Relaxed point defects in Ti7N6 (R-3)

Each is one defect in a periodic cell, named by the atoms that it adds and removes. Nearby atoms may have rearranged, and its site needn't be the most stable one. Unless it was free, the lattice is the bulk crystal's, which may come from another functional.

Cu in place of one Ti atom (CuN36Ti41), relaxed in r2SCAN:
78
Lattice="0 9.1248 2.4473 -7.9023 4.5624 -2.4473 -7.9023 0 7.3418" pbc="T T T"
Cu -7.517 5.64 -1.651
Ti -3.936 2.3 -1.212
Ti -7.876 9.087 -1.194
N -3.392 3.924 0.016
N -6.177 4.89 0.029
N -9.075 5.863 0.022
N -6.743 7.879 0.046
N -7.343 10.768 0.018
Ti -8.484 7.422 1.125
Ti -2.147 2.603 1.168
Ti -5.072 3.618 1.205
Ti -7.875 4.579 1.21
Ti -5.737 6.544 1.241
Ti -6.119 9.485 1.201
Ti -9.05 10.496 1.17
Ti -10.721 5.475 1.302
Ti -2.78 5.479 1.282
Ti -3.347 8.534 1.286
Ti -6.726 12.325 1.313
N -12.416 5.219 2.445
N -4.506 5.222 2.434
N -7.339 6.206 2.443
N -10.14 7.189 2.426
N -2.254 7.186 2.447
N -5.085 8.148 2.439
N -8.457 12.056 2.448
N -6.765 3.275 2.46
N -9.596 4.237 2.455
N -1.679 4.229 2.459
N -10.714 10.111 2.461
N -2.807 10.113 2.463
N -5.628 11.084 2.482
Ti -8.504 2.89 3.619
Ti -14.029 4.903 3.612
Ti -6.135 4.89 3.611
Ti -9.052 5.939 3.6
Ti -12.461 9.717 3.621
Ti -4.552 9.725 3.628
Ti -10.094 11.736 3.623
Ti -5.712 1.974 3.731
Ti -11.256 3.973 3.734
Ti -3.334 3.966 3.726
Ti -3.955 6.843 3.671
Ti -11.823 6.854 3.66
Ti -6.74 7.765 3.728
Ti -9.66 8.808 3.728
Ti -7.306 10.816 3.742
Ti -1.773 8.812 3.755
N -7.349 1.646 4.908
N -10.164 2.637 4.884
N -12.993 3.594 4.898
N -5.091 3.587 4.894
N -10.725 5.567 4.897
N -13.514 6.526 4.902
N -5.646 6.507 4.908
N -8.456 7.5 4.889
N -11.302 8.483 4.907
N -3.403 8.477 4.917
N -14.112 9.459 4.898
N -6.212 9.46 4.895
N -9.039 10.429 4.893
Ti -9.071 1.389 6.054
Ti -12.487 5.188 6.081
Ti -10.094 7.181 6.067
Ti -13.03 8.197 6.074
Ti -5.11 8.203 6.07
Ti -7.9 9.132 6.125
Ti -6.749 3.181 6.225
Ti -9.688 4.281 6.159
Ti -7.304 6.251 6.179
Ti -10.699 10.055 6.175
Ti -13.618 11.085 6.185
N -8.481 2.984 7.307
N -9.034 5.869 7.342
N -12.408 9.779 7.346
N -6.767 7.832 7.36
N -9.596 8.801 7.356
Ti -8.502 7.447 8.515

Cu in place of one N atom (CuN35Ti42), relaxed in r2SCAN:
78
Lattice="0 9.1248 2.4473 -7.9023 4.5624 -2.4473 -7.9023 0 7.3418" pbc="T T T"
Ti -3.942 2.276 -1.212
Ti -7.196 6.175 -1.05
Ti -7.868 9.23 -1.127
N -3.412 3.917 0.015
N -6.179 4.871 0.035
N -9.032 5.858 0.008
N -6.751 7.831 0.031
N -7.339 10.794 0.025
Ti -5.123 3.642 1.19
Ti -7.907 4.551 1.248
Ti -8.503 7.448 1.165
Ti -6.136 9.448 1.181
Ti -9.059 10.507 1.188
Ti -2.348 2.558 1.297
Ti -10.704 5.48 1.287
Ti -2.783 5.462 1.283
Ti -5.692 6.534 1.307
Ti -3.368 8.512 1.273
Ti -6.736 12.314 1.287
N -12.421 5.205 2.438
N -4.501 5.218 2.447
N -10.155 7.181 2.441
N -2.261 7.179 2.441
N -5.089 8.145 2.446
N -10.709 10.117 2.45
N -8.456 12.065 2.445
N -6.766 3.26 2.465
N -9.597 4.227 2.453
N -1.692 4.236 2.476
N -7.342 6.197 2.465
N -2.829 10.092 2.451
N -5.648 11.071 2.466
Ti -8.506 2.884 3.636
Ti -14.066 4.9 3.622
Ti -6.138 4.889 3.618
Ti -9.052 5.929 3.603
Ti -12.432 9.75 3.617
Ti -4.567 9.709 3.618
Ti -10.095 11.733 3.616
Ti -5.718 1.938 3.707
Ti -11.268 3.953 3.708
Ti -3.343 3.973 3.729
Ti -11.826 6.841 3.666
Ti -3.947 6.843 3.669
Ti -6.747 7.761 3.731
Ti -9.647 8.805 3.712
Ti -1.755 8.827 3.719
Ti -7.305 10.808 3.732
N -7.337 1.623 4.875
N -10.184 2.61 4.866
N -12.995 3.585 4.887
N -5.036 3.581 4.853
N -10.751 5.558 4.871
N -13.529 6.514 4.899
N -5.64 6.514 4.908
N -8.461 7.493 4.883
N -11.298 8.477 4.892
N -3.39 8.473 4.901
N -14.087 9.472 4.883
N -6.212 9.456 4.884
N -9.038 10.43 4.882
Ti -9.106 1.24 5.941
Ti -10.096 7.175 6.048
Ti -6.582 3.222 6.08
Ti -9.769 4.359 6.107
Ti -12.471 5.16 6.061
Ti -13.026 8.209 6.06
Ti -5.109 8.203 6.065
Ti -7.894 9.114 6.099
Ti -10.728 10.044 6.134
Ti -7.31 6.217 6.165
Ti -13.606 11.098 6.171
Cu -8.449 2.896 7.295
N -9.05 5.867 7.335
N -6.77 7.818 7.34
N -9.631 8.758 7.306
N -12.412 9.772 7.332
Ti -8.512 7.438 8.499
